Relaxed structures: LaInOSe2

In LaInOSe2, one La atom in 8 was replaced by Y or Lu. All runs used one cell of 40 atoms, in which the atoms and the lattice relaxed.

LaInOSe2 (Aem2), relaxed in r2SCAN+D3(BJ):
{"group": "Aem2", "cell": {"a": 13.347, "b": 5.804, "c": 5.884}, "sites": [["In", "4c", 0.3909, 0.25, 0.0596], ["La", "4c", 0.0908, 0.25, 0.4995], ["O", "4a", 0, 0, 0.2511], ["Se", "4c", 0.2057, 0.25, 0.9986], ["Se", "4c", 0.4124, 0.25, 0.5177]]}

Y substituting for La in LaInOSe2 (Aem2), 1 in 8, relaxed in r2SCAN:
40
Lattice="-0.0001 5.8041 -5.886 -0.0001 -5.8041 -5.886 -13.4293 0 -0.0003" pbc="T T T"
O -13.405 0.032 -10.253
Se -10.686 -1.379 -8.827
La -1.198 -1.446 -8.825
Y -12.385 1.451 -8.827
Se -2.766 1.451 -8.83
Se -5.558 -1.461 -8.734
Se -7.862 1.451 -8.731
In -8.2 -1.446 -8.496
In -5.244 1.451 -8.479
O -13.401 0.033 -7.38
O -13.401 2.869 -7.38
O -13.415 -2.897 -7.339
La -1.198 -4.353 -5.876
Se -2.752 -1.451 -5.886
La -12.194 -1.45 -5.882
Se -10.677 1.451 -5.934
La -1.196 1.451 -5.888
La -12.194 4.352 -5.882
Se -2.752 4.353 -5.886
Se -10.684 -4.353 -5.83
Se -5.555 -4.353 -5.8
Se -7.877 -1.453 -5.795
Se -5.553 1.451 -5.781
Se -7.877 4.355 -5.795
In -8.197 1.451 -5.557
In -8.193 -4.353 -5.542
In -5.24 -1.455 -5.544
In -5.24 4.357 -5.544
O -13.405 -2.934 -4.367
O -13.415 -0.005 -4.408
O -13.415 2.907 -4.408
Se -10.686 -1.523 -2.941
La -1.197 -1.456 -2.939
La -12.199 1.451 -2.939
Se -7.904 1.451 -2.854
Se -2.76 1.451 -2.943
Se -5.558 -1.441 -2.848
In -8.2 -1.456 -2.61
In -5.252 1.451 -2.612
O -13.415 -0.005 -1.453

Y substituting for La in LaInOSe2 (Aem2), 1 in 8, relaxed in PBEsol:
40
Lattice="0.0006 5.7505 -5.7926 0.0006 -5.7505 -5.7926 -13.3283 0 0.0014" pbc="T T T"
O -13.302 0.029 -10.088
Se -10.638 -1.364 -8.68
La -1.195 -1.434 -8.679
Y -12.276 1.438 -8.68
Se -2.709 1.438 -8.684
Se -5.498 -1.447 -8.567
Se -7.819 1.438 -8.566
In -8.143 -1.432 -8.405
In -5.198 1.438 -8.388
O -13.298 0.03 -7.253
O -13.298 2.846 -7.253
O -13.313 -2.871 -7.218
La -1.196 -4.313 -5.779
La -12.094 -1.436 -5.781
Se -2.697 -1.438 -5.787
Se -10.632 1.438 -5.844
La -1.193 1.438 -5.788
La -12.094 4.312 -5.781
Se -2.697 4.313 -5.787
Se -10.638 -4.313 -5.716
Se -5.495 -4.313 -5.679
Se -7.835 -1.439 -5.674
Se -5.496 1.438 -5.66
Se -7.835 4.314 -5.674
In -8.138 -4.313 -5.499
In -5.194 -1.44 -5.498
In -8.143 1.438 -5.512
In -5.194 4.315 -5.498
O -13.302 -2.904 -4.296
O -13.313 -0.003 -4.33
O -13.313 2.879 -4.33
Se -10.639 -1.512 -2.887
La -1.195 -1.442 -2.886
La -12.097 1.438 -2.884
Se -2.707 1.438 -2.891
Se -5.498 -1.429 -2.774
Se -7.864 1.438 -2.779
In -8.143 -1.443 -2.613
In -5.208 1.438 -2.61
O -13.314 -0.004 -1.425

Y substituting for La in LaInOSe2 (Aem2), 1 in 8, relaxed in r2SCAN+D3(BJ):
40
Lattice="-0.0003 5.7778 -5.844 -0.0003 -5.7778 -5.844 -13.3545 0 -0.0006" pbc="T T T"
O -13.329 0.031 -10.182
Se -10.63 -1.371 -8.766
La -1.202 -1.439 -8.762
Y -12.302 1.444 -8.765
Se -2.747 1.444 -8.769
Se -5.513 -1.453 -8.659
Se -7.831 1.444 -8.655
In -8.151 -1.439 -8.447
In -5.219 1.444 -8.432
O -13.341 -2.884 -7.288
O -13.325 0.032 -7.328
O -13.325 2.857 -7.328
Se -10.622 1.444 -5.899
Se -10.629 -4.333 -5.785
La -1.203 -4.333 -5.834
La -12.115 -1.443 -5.841
Se -2.734 -1.444 -5.846
La -1.201 1.444 -5.847
La -12.115 4.332 -5.841
Se -2.734 4.333 -5.846
Se -5.511 -4.333 -5.746
Se -7.848 -1.446 -5.739
Se -5.511 1.444 -5.726
Se -7.848 4.335 -5.739
In -8.145 -4.333 -5.512
In -5.215 -1.448 -5.518
In -8.15 1.444 -5.527
In -5.215 4.337 -5.518
O -13.341 -0.004 -4.377
O -13.341 2.893 -4.377
O -13.329 -2.92 -4.338
Se -10.63 -1.518 -2.922
La -1.202 -1.449 -2.918
La -12.121 1.444 -2.918
Se -2.74 1.444 -2.922
Se -5.513 -1.436 -2.815
Se -7.872 1.444 -2.819
In -8.151 -1.45 -2.603
In -5.225 1.444 -2.606
O -13.341 -0.005 -1.444

Y substituting for La in LaInOSe2 (Aem2), 1 in 8, relaxed in HSE06:
40
Lattice="-0.0011 5.791 -5.8911 -0.0011 -5.791 -5.8911 -13.4181 0 -0.0026" pbc="T T T"
O -13.398 0.031 -10.278
Se -10.671 -1.377 -8.85
Y -12.391 1.448 -8.853
Se -2.772 1.448 -8.851
La -1.188 -1.445 -8.847
Se -5.573 -1.457 -8.741
Se -7.842 1.448 -8.735
In -8.199 -1.443 -8.466
In -5.238 1.448 -8.452
O -13.404 -2.89 -7.361
O -13.392 0.032 -7.402
O -13.392 2.863 -7.402
Se -10.667 -4.343 -5.858
La -1.188 -4.343 -5.897
La -12.194 -1.446 -5.905
Se -2.758 -1.448 -5.904
Se -10.658 1.448 -5.946
La -1.185 1.448 -5.907
La -12.194 4.342 -5.905
Se -2.758 4.344 -5.904
Se -5.569 -4.343 -5.802
Se -7.854 -1.45 -5.798
Se -5.567 1.448 -5.785
Se -7.854 4.345 -5.798
In -8.191 -4.343 -5.507
In -5.233 -1.452 -5.514
In -8.193 1.448 -5.523
In -5.233 4.347 -5.514
O -13.397 -2.927 -4.387
O -13.403 -0.005 -4.427
O -13.403 2.9 -4.427
Se -10.67 -1.519 -2.959
La -1.186 -1.451 -2.956
La -12.195 1.448 -2.959
Se -2.769 1.448 -2.959
Se -7.882 1.448 -2.852
Se -5.572 -1.438 -2.85
In -8.198 -1.453 -2.575
In -5.247 1.448 -2.579
O -13.403 -0.005 -1.469

Lu substituting for La in LaInOSe2 (Aem2), 1 in 8, relaxed in r2SCAN:
40
Lattice="-0.0012 5.7954 -5.8758 -0.0012 -5.7954 -5.8758 -13.4329 0 -0.0027" pbc="T T T"
O -13.405 0.046 -10.223
Se -10.696 -1.355 -8.814
La -1.198 -1.443 -8.809
Lu -12.447 1.449 -8.816
Se -2.771 1.449 -8.815
Se -5.561 -1.461 -8.718
Se -7.865 1.449 -8.713
In -8.209 -1.444 -8.486
In -5.25 1.449 -8.467
O -13.398 0.047 -7.385
O -13.398 2.851 -7.385
O -13.416 -2.89 -7.326
La -1.198 -4.347 -5.865
La -12.189 -1.447 -5.875
Se -2.748 -1.449 -5.876
Se -10.682 1.449 -5.93
La -1.195 1.449 -5.88
La -12.189 4.344 -5.875
Se -2.748 4.347 -5.876
Se -10.692 -4.347 -5.816
Se -5.557 -4.347 -5.79
Se -7.879 -1.451 -5.784
Se -5.555 1.449 -5.767
Se -7.879 4.349 -5.784
In -8.2 -4.347 -5.533
In -5.239 -1.454 -5.538
In -8.203 1.449 -5.55
In -5.239 4.351 -5.538
O -13.415 -0.007 -4.406
O -13.415 2.905 -4.406
O -13.403 -2.944 -4.348
Se -10.695 -1.542 -2.938
La -1.197 -1.454 -2.933
La -12.193 1.449 -2.937
Se -2.761 1.449 -2.938
Se -5.56 -1.437 -2.842
Se -7.914 1.449 -2.846
In -8.208 -1.453 -2.61
In -5.256 1.449 -2.613
O -13.415 -0.008 -1.45

Lu substituting for La in LaInOSe2 (Aem2), 1 in 8, relaxed in PBEsol:
40
Lattice="-0.0001 5.7427 -5.7782 -0.0001 -5.7427 -5.7782 -13.3365 0 -0.0001" pbc="T T T"
O -13.303 0.041 -10.046
La -1.194 -1.43 -8.65
Se -10.652 -1.343 -8.652
Lu -12.331 1.436 -8.653
Se -2.712 1.436 -8.655
Se -5.504 -1.446 -8.548
Se -7.823 1.436 -8.548
In -8.154 -1.43 -8.406
In -5.204 1.436 -8.385
O -13.319 -2.865 -7.192
O -13.298 0.042 -7.242
O -13.298 2.83 -7.242
La -1.196 -4.307 -5.756
La -12.094 -1.434 -5.761
Se -2.694 -1.436 -5.766
Se -10.644 1.436 -5.838
La -1.193 1.436 -5.768
La -12.094 4.306 -5.761
Se -2.694 4.307 -5.766
Se -10.651 -4.307 -5.68
Se -5.5 -4.307 -5.669
Se -7.84 -1.437 -5.665
Se -7.84 4.308 -5.665
Se -5.502 1.436 -5.647
In -8.147 -4.307 -5.506
In -5.196 -1.439 -5.503
In -8.153 1.436 -5.518
In -5.196 4.31 -5.503
O -13.303 -2.912 -4.268
O -13.319 -0.005 -4.316
O -13.319 2.877 -4.316
Se -10.652 -1.528 -2.873
La -1.194 -1.441 -2.872
La -12.098 1.436 -2.871
Se -2.706 1.436 -2.877
Se -5.504 -1.425 -2.77
Se -7.874 1.436 -2.774
In -8.154 -1.441 -2.628
In -5.211 1.436 -2.622
O -13.319 -0.006 -1.414

Lu substituting for La in LaInOSe2 (Aem2), 1 in 8, relaxed in r2SCAN+D3(BJ):
40
Lattice="-0.0006 5.7678 -5.8292 -0.0006 -5.7678 -5.8292 -13.3657 0 -0.0012" pbc="T T T"
O -13.334 0.045 -10.14
La -1.202 -1.437 -8.736
Se -10.647 -1.348 -8.74
Lu -12.367 1.442 -8.741
Se -2.751 1.442 -8.742
Se -5.521 -1.454 -8.636
Se -7.834 1.442 -8.632
In -8.165 -1.436 -8.439
In -5.225 1.442 -8.418
O -13.349 -2.877 -7.265
O -13.329 0.046 -7.321
O -13.329 2.838 -7.321
Se -10.634 1.442 -5.891
Se -10.644 -4.326 -5.753
La -1.203 -4.326 -5.816
La -12.119 -1.44 -5.824
Se -2.729 -1.442 -5.827
La -1.2 1.442 -5.83
La -12.119 4.324 -5.824
Se -2.729 4.326 -5.827
Se -5.517 -4.326 -5.732
Se -7.848 -1.444 -5.726
Se -5.516 1.442 -5.707
Se -7.848 4.328 -5.726
In -8.156 -4.326 -5.51
In -5.214 -1.447 -5.512
In -8.161 1.442 -5.526
In -5.214 4.331 -5.512
O -13.348 -0.006 -4.366
O -13.348 2.89 -4.366
O -13.334 -2.929 -4.311
Se -10.646 -1.536 -2.911
La -1.202 -1.447 -2.907
La -12.119 1.442 -2.908
Se -2.743 1.442 -2.912
Se -5.52 -1.43 -2.807
Se -7.887 1.442 -2.811
In -8.164 -1.448 -2.609
In -5.233 1.442 -2.61
O -13.348 -0.007 -1.436
